Relaxed surfaces of Ra3Al3N5 (C2/c)

Miller indices refer to the conventional cell with roughly a = 16.8 Å, b = 8.2 Å, c = 12.1 Å, beta = 109.1°. A slab's termination, or an adsorbate's site, needn't be the most stable one. Unless it was free, the lattice is the bulk crystal's, which may come from another functional.

A (001) slab (12 Al, 20 N and 12 Ra atoms), relaxed in r2SCAN with the first 12 atoms held:
44
Lattice="8.212 0 0 -4.106 8.3919 0 0 0 27.3644" pbc="T T F"
N 4.937 1.19 11.641
N 0.641 2.236 12.037
Ra 0.761 6.67 12.152
N 3.336 3.902 12.611
Ra 5.124 6.233 12.652
Ra 2.768 0.983 13.682
Ra 6.925 0.983 13.682
Ra 1.018 4.125 14.713
N -0.77 6.457 14.753
Ra 4.867 3.689 15.212
N -3.465 8.123 15.327
N 4.937 0.777 15.724
Ra 1.375 2.539 8.193
Ra -1.165 6.075 9.092
Ra 2.862 6.085 9.252
N 0.798 7.952 9.388
N -0.577 1.642 9.635
N 3.217 2.614 9.997
N 0.854 4.462 10.22
Al 6.21 0.584 10.317
Al 3.652 0.773 10.27
N -1.952 8.13 10.712
Al -0.534 3.203 10.808
Al 0.528 0.652 10.891
N 6.115 4.138 11.111
Al 2.036 3.356 11.32
N 3.257 7.76 11.282
Al 4.605 3.069 11.352
Al 0.506 7.273 15.985
N -0.834 2.669 16.124
Al -2.081 7.01 16.065
N 1.947 6.201 16.526
Al 0.518 1.288 16.559
N 2.175 2.192 16.598
Al 3.6 7.106 16.636
N 4.961 5.748 16.948
Al 6.209 1.484 16.97
Al 3.579 1.074 17.072
N -0.789 7.614 17.395
N 7.485 0.302 17.701
Ra -1.117 4.756 18.061
N 4.852 2.028 18.196
Ra 3.032 4.092 18.325
Ra 1.376 8.011 19.234

A (001) slab (24 Al, 40 N and 24 Ra atoms), relaxed in r2SCAN with the first 24 atoms held:
88
Lattice="8.212 0 0 0 16.7838 0 0 0 27.3644" pbc="T T F"
N 4.937 1.19 11.641
N 0.831 9.582 11.641
N 0.641 2.236 12.037
N 4.747 10.628 12.037
Ra 0.761 6.67 12.152
Ra 4.867 15.062 12.152
N 3.336 3.902 12.611
N 7.442 12.294 12.611
Ra 5.124 6.233 12.652
Ra 1.018 14.625 12.652
Ra 2.768 0.983 13.682
Ra 6.925 0.983 13.682
Ra 2.819 9.375 13.682
Ra 6.874 9.375 13.682
Ra 1.018 4.125 14.713
Ra 5.124 12.517 14.713
N 7.442 6.457 14.753
N 3.336 14.849 14.753
Ra 4.867 3.689 15.212
Ra 0.761 12.081 15.212
N 4.747 8.123 15.327
N 0.641 16.514 15.327
N 4.937 0.777 15.724
N 0.831 9.169 15.724
Ra 5.416 2.413 8.14
Ra 1.349 2.643 8.192
Ra 7.03 6.319 9.02
N 4.863 0.032 9.102
Ra 2.814 6.259 9.136
Ra 3.051 14.436 9.071
Ra 7.174 13.57 9.154
N 0.772 7.991 9.402
N 7.57 1.677 9.596
N 3.455 10.046 9.713
N 3.28 2.688 9.941
N 7.364 11.099 10.053
N 0.86 4.461 10.212
Al 6.224 0.462 10.344
Al 3.617 0.83 10.294
Al 7.721 9.264 10.266
Al 2.085 9.008 10.353
N 4.964 12.989 10.408
Al 3.588 11.62 10.731
N 2.17 16.559 10.707
Al 7.689 3.24 10.806
N 6.288 8.153 10.79
Al 4.646 9.083 10.823
Al 0.521 0.63 10.873
N 6.068 4.11 10.94
N 1.991 12.58 11.022
Al 2.04 3.396 11.305
N 3.261 7.727 11.269
Al 6.119 11.725 11.347
N 7.377 16.134 11.263
Al 4.602 3.075 11.402
Al 0.517 11.467 11.377
Al 0.496 7.283 15.962
Al 2.013 15.417 16.017
Al 4.623 15.676 15.988
N 7.367 2.632 16.096
Al 6.146 6.963 16.059
N 3.271 11.009 16.102
N 6.097 14.563 16.342
N 1.962 6.249 16.425
Al 0.54 1.276 16.542
Al 4.627 9.729 16.492
N 2.182 2.206 16.575
Al 3.583 7.119 16.559
Al 7.694 15.523 16.634
N 6.276 10.584 16.657
Al 6.191 1.351 17.011
Al 2.118 9.897 17.021
N 0.858 14.154 16.957
Al 3.615 1.095 17.098
Al 7.723 9.528 17.07
N 4.966 5.898 17.153
N 3.258 16.043 17.312
N 7.386 7.671 17.424
N 7.561 0.313 17.652
N 3.464 8.682 17.768
N 4.877 2.368 17.962
Ra 6.92 4.1 18.228
Ra 3.068 13.572 18.21
Ra 2.924 4.04 18.345
N 0.757 10.326 18.263
Ra 7.157 12.706 18.293
Ra 5.455 7.716 19.172
Ra 1.31 7.946 19.224

A (001) slab (12 Al, 20 N and 12 Ra atoms), relaxed in r2SCAN with the first 16 atoms held:
44
Lattice="8.212 0 0 -4.106 8.3919 0 0 0 26.3338" pbc="T T F"
Al 0.525 1.279 10.815
N 2.171 2.175 10.94
N 4.957 5.803 11.234
Al 6.197 1.396 11.336
Al 3.615 1.084 11.406
N -0.831 7.615 11.641
N 7.571 0.269 12.037
Ra -0.761 4.703 12.152
N 4.876 1.935 12.611
Ra 3.088 4.266 12.652
Ra -2.819 7.408 13.682
Ra 1.338 7.408 13.682
Ra -1.018 2.159 14.713
N 0.77 4.49 14.753
Ra 3.345 1.722 15.212
N 3.465 6.156 15.327
Ra 2.787 0.354 7.994
Ra 6.869 0.553 8.117
Ra 0.982 4.264 8.921
N -0.789 6.353 9.164
Ra 5.083 3.877 9.352
N -3.438 8.118 9.604
N 4.926 0.719 9.924
N -0.876 2.511 10.24
Al 0.489 7.261 10.286
Al -2.098 6.964 10.379
N 1.973 6.213 10.615
Al 3.593 7.099 10.865
N -0.867 7.164 15.639
Al -0.55 5.296 15.972
N 0.818 0.663 16.052
Al 2.066 5.041 16.075
N -2.041 4.198 16.167
N 5.999 0.258 16.475
Al 3.537 7.757 16.5
Al 4.613 5.128 16.569
N 3.247 3.809 16.931
Al -2.108 7.856 16.988
Al 0.475 7.578 17.076
N 0.799 5.74 17.259
N 4.749 6.724 17.554
N 3.339 0.433 17.884
Ra 1.309 2.579 18.167
Ra 5.262 2.263 18.26

A (100) slab (24 Al, 40 N and 24 Ra atoms), relaxed in r2SCAN with the first 32 atoms held:
88
Lattice="8.212 0 0 0 12.1017 0 0 0 30.4689" pbc="T T F"
Al 0.525 0.422 12.474
Al 4.597 5.85 12.481
Al 7.687 6.473 12.474
Al 3.615 11.901 12.481
Al 2.015 6.018 12.753
Al 6.197 12.069 12.753
N 2.171 0.594 13.362
N 6.041 6.645 13.362
N 7.361 1.232 13.58
N 0.851 7.283 13.58
N 3.336 4.987 13.678
N 4.876 11.038 13.678
Ra 4.867 2.458 14.322
Ra 3.345 8.509 14.322
Ra 1.018 3.072 14.573
Ra 7.194 9.123 14.573
Ra 5.124 5.707 15.896
Ra 3.088 11.758 15.896
Ra 7.451 0.27 16.147
Ra 0.761 6.32 16.147
N 7.442 3.792 16.791
N 0.77 9.843 16.791
N 4.957 1.496 16.888
N 3.255 7.546 16.888
N 1.935 2.134 17.107
N 6.277 8.185 17.107
Al 6.121 2.761 17.716
Al 2.091 8.812 17.716
Al 3.581 2.306 17.995
Al 0.491 2.929 17.987
Al 4.631 8.357 17.995
Al 7.721 8.98 17.987
Ra 0.914 2.945 8.125
Ra 7.298 8.996 8.125
Ra 4.679 3.843 8.226
Ra 3.533 9.894 8.226
N 3.317 1.247 9.018
N 7.328 4.739 9.002
N 4.895 7.297 9.018
N 0.884 10.79 9.002
N 2.239 5.205 9.275
N 5.973 11.256 9.275
Al 1.989 0.07 9.767
Al 6.223 6.121 9.767
Al 4.608 0.237 10.045
Al 3.604 6.288 10.045
Al 0.548 5.574 10.056
Al 7.664 11.625 10.056
N 0.568 1.081 10.564
N 7.644 7.132 10.564
N 4.947 5.042 10.777
N 3.265 11.093 10.777
Ra 2.78 3.023 11.331
Ra 6.878 3.059 11.32
Ra 1.334 9.11 11.32
Ra 5.432 9.074 11.331
N 4.952 1.016 11.747
N 3.26 7.067 11.747
N 0.619 4.99 11.939
N 7.593 11.041 11.939
N 4.725 3.789 18.53
N 3.487 9.84 18.53
N 7.366 1.712 18.722
N 0.846 7.763 18.722
Ra 2.772 5.72 19.149
Ra 6.886 5.756 19.138
Ra 1.326 11.807 19.138
Ra 5.44 11.771 19.149
N 0.841 3.736 19.692
N 7.371 9.787 19.692
N 3.538 1.647 19.905
N 4.674 7.698 19.905
Al 7.71 2.491 20.424
Al 4.654 3.204 20.412
Al 0.502 8.542 20.424
Al 3.558 9.255 20.412
Al 2.117 2.658 20.702
Al 6.095 8.709 20.702
N 6.345 3.573 21.194
N 1.867 9.624 21.194
N 0.789 1.481 21.451
N 3.222 4.039 21.467
N 7.423 7.532 21.451
N 4.99 10.09 21.467
Ra 0.573 4.936 22.243
Ra 7.639 10.986 22.243
Ra 5.02 5.833 22.343
Ra 3.192 11.884 22.343

A (10-1) slab (24 Al, 40 N and 24 Ra atoms), relaxed in r2SCAN with the first 32 atoms held:
88
Lattice="8.212 0 0 0 17.2074 0 0 0 27.0827" pbc="T T F"
N 7.571 3.347 11.48
N 4.747 11.95 11.48
Al 7.687 1.386 11.606
Al 4.631 9.989 11.606
N 3.275 2.302 11.88
N 0.831 10.905 11.88
N 6.041 0.634 12.108
N 6.277 9.237 12.108
Ra 7.194 6.537 12.221
Ra 5.124 15.141 12.221
N 0.851 0.678 12.781
N 3.255 9.282 12.781
Ra 3.345 6.543 12.884
Ra 0.761 15.147 12.884
Ra 1.287 3.505 13.541
Ra 5.444 3.505 13.541
Ra 2.819 12.109 13.541
Ra 6.874 12.109 13.541
Ra 3.345 0.467 14.198
Ra 0.761 9.071 14.198
N 0.851 6.332 14.302
N 3.255 14.936 14.302
Ra 7.194 0.474 14.861
Ra 5.124 9.077 14.861
N 6.041 6.377 14.975
N 6.277 14.981 14.975
N 3.275 4.709 15.203
N 0.831 13.313 15.203
Al 7.687 5.625 15.477
Al 4.631 14.229 15.477
N 7.571 3.664 15.603
N 4.747 12.268 15.603
Ra 2.801 1.749 8.264
Ra 1.305 10.352 8.264
Ra 1.171 6.308 8.694
Ra 2.935 14.911 8.694
N 7.386 4.772 9.125
Ra 5.397 6.64 9.074
N 4.932 13.376 9.125
Ra 6.921 15.244 9.074
N 2.155 4.12 9.598
N 1.951 12.724 9.598
N 4.931 2.515 9.683
N 7.387 11.119 9.683
N 0.685 1.455 9.995
Al 0.469 3.396 9.967
N 3.42 10.058 9.995
Al 3.637 11.999 9.967
Al 6.191 3.802 10.23
Al 6.127 12.405 10.23
Al 3.645 3.656 10.595
N 0.733 8.383 10.584
Al 0.461 12.26 10.595
N 3.373 16.987 10.584
Al 4.633 1.181 11.012
N 4.89 5.04 11.004
Al 7.685 9.785 11.012
N 7.428 13.644 11.004
Al 2.01 0.953 11.277
Al 2.096 9.556 11.277
Al 1.998 6.08 15.854
Al 2.108 14.683 15.854
Al 4.594 5.894 16.049
Al 7.724 14.498 16.049
N 4.913 2.055 16.171
N 3.353 7.353 16.223
N 7.405 10.659 16.171
N 0.753 15.957 16.223
Al 3.596 3.473 16.523
Al 0.51 12.077 16.523
Al 6.226 3.263 16.765
Al 6.092 11.867 16.765
Al 0.584 3.603 17.105
N 0.597 5.56 17.106
Al 3.522 12.207 17.105
N 3.509 14.164 17.106
N 2.155 2.589 17.307
N 1.951 11.193 17.307
N 5.007 4.58 17.408
N 7.311 13.184 17.408
Ra 0.869 0.484 18.243
N 7.338 2.758 18.229
Ra 3.237 9.088 18.243
N 4.98 11.362 18.229
Ra 4.649 1.402 18.536
Ra 7.669 10.006 18.536
Ra 6.911 5.273 19.058
Ra 5.407 13.877 19.058

A (20-1) slab (24 Al, 40 N and 24 Ra atoms), relaxed in r2SCAN with the first 40 atoms held:
88
Lattice="8.212 0 0 4.106 12.282 0 0 0 31.5372" pbc="T T F"
Ra 5.124 3.254 12.458
Al 8.703 6.726 12.656
N 7.381 8.146 12.881
N 7.442 5.294 13.012
Al 6.121 6.678 12.972
Al 3.581 7.205 13.053
N 0.851 0.555 13.206
N 6.041 0.901 13.786
N 10.147 6.763 13.842
Ra 5.393 9.973 13.814
Ra 9.55 9.973 13.814
N 4.957 7.109 14.421
Al 7.687 0.459 14.574
N 3.336 2.37 14.615
Al 2.015 0.986 14.655
N 7.381 11.8 14.747
Al 4.597 0.938 14.971
Ra 9.23 4.41 15.17
N 11.677 11.051 15.578
Ra 4.867 4.716 15.758
Ra 7.451 7.566 15.78
N 0.641 1.231 15.959
Ra 3.088 7.872 16.367
Al 7.721 11.344 16.566
N 4.937 0.482 16.79
N 8.982 9.912 16.922
Al 10.303 11.296 16.882
Al 4.631 11.823 16.963
N 7.361 5.173 17.116
Ra 2.768 2.309 17.724
Ra 6.925 2.309 17.724
N 2.171 5.519 17.695
N 6.277 11.382 17.752
N 11.467 11.727 18.331
Al 8.737 5.077 18.484
N 4.876 6.988 18.525
Al 6.197 5.604 18.565
N 4.937 4.136 18.657
Al 3.615 5.556 18.881
Ra 7.194 9.028 19.08
Ra 4.925 10.112 8.061
N 7.6 0.181 8.456
Ra 8.937 11.214 8.487
Al 0.822 1.364 8.642
N 2.512 0.793 8.763
Al 6.69 1.686 9.049
N 8.054 2.873 9.264
N 3.32 8.518 9.361
Al 3.589 2.049 9.53
Ra 2.763 5.756 9.481
N 5.201 1.288 9.922
Ra 6.897 5.72 9.905
N 6.209 9.007 10.129
N 3.149 3.389 10.601
Al 10.284 8.697 10.732
N 9.023 7.2 10.811
Al 4.619 8.287 10.755
N 9.038 10.099 10.928
Al 7.726 8.745 11.117
Ra 11.387 11.826 11.359
N 4.786 6.527 11.587
Ra 9.092 3.074 11.838
Ra 7.438 12.241 11.849
N 3.409 8.909 12.135
N 8.909 3.373 19.402
Ra 4.88 0.041 19.688
Ra 3.226 9.208 19.699
N 7.532 5.755 19.95
Ra 0.931 0.456 20.178
Al 4.592 3.537 20.42
N 3.28 2.183 20.61
N 3.295 5.082 20.726
Al 2.034 3.585 20.805
Al 7.699 3.995 20.782
N 9.169 8.893 20.936
N 6.109 3.275 21.408
Ra 5.421 6.562 21.632
N 7.117 10.994 21.615
Al 8.729 10.233 22.008
Ra 9.554 6.526 22.057
N 8.998 3.764 22.176
N 4.264 9.409 22.273
Al 5.628 10.596 22.488
N 9.806 11.489 22.774
Al 11.496 10.918 22.895
Ra 3.381 1.068 23.05
N 4.718 12.101 23.082
Ra 7.393 2.17 23.476
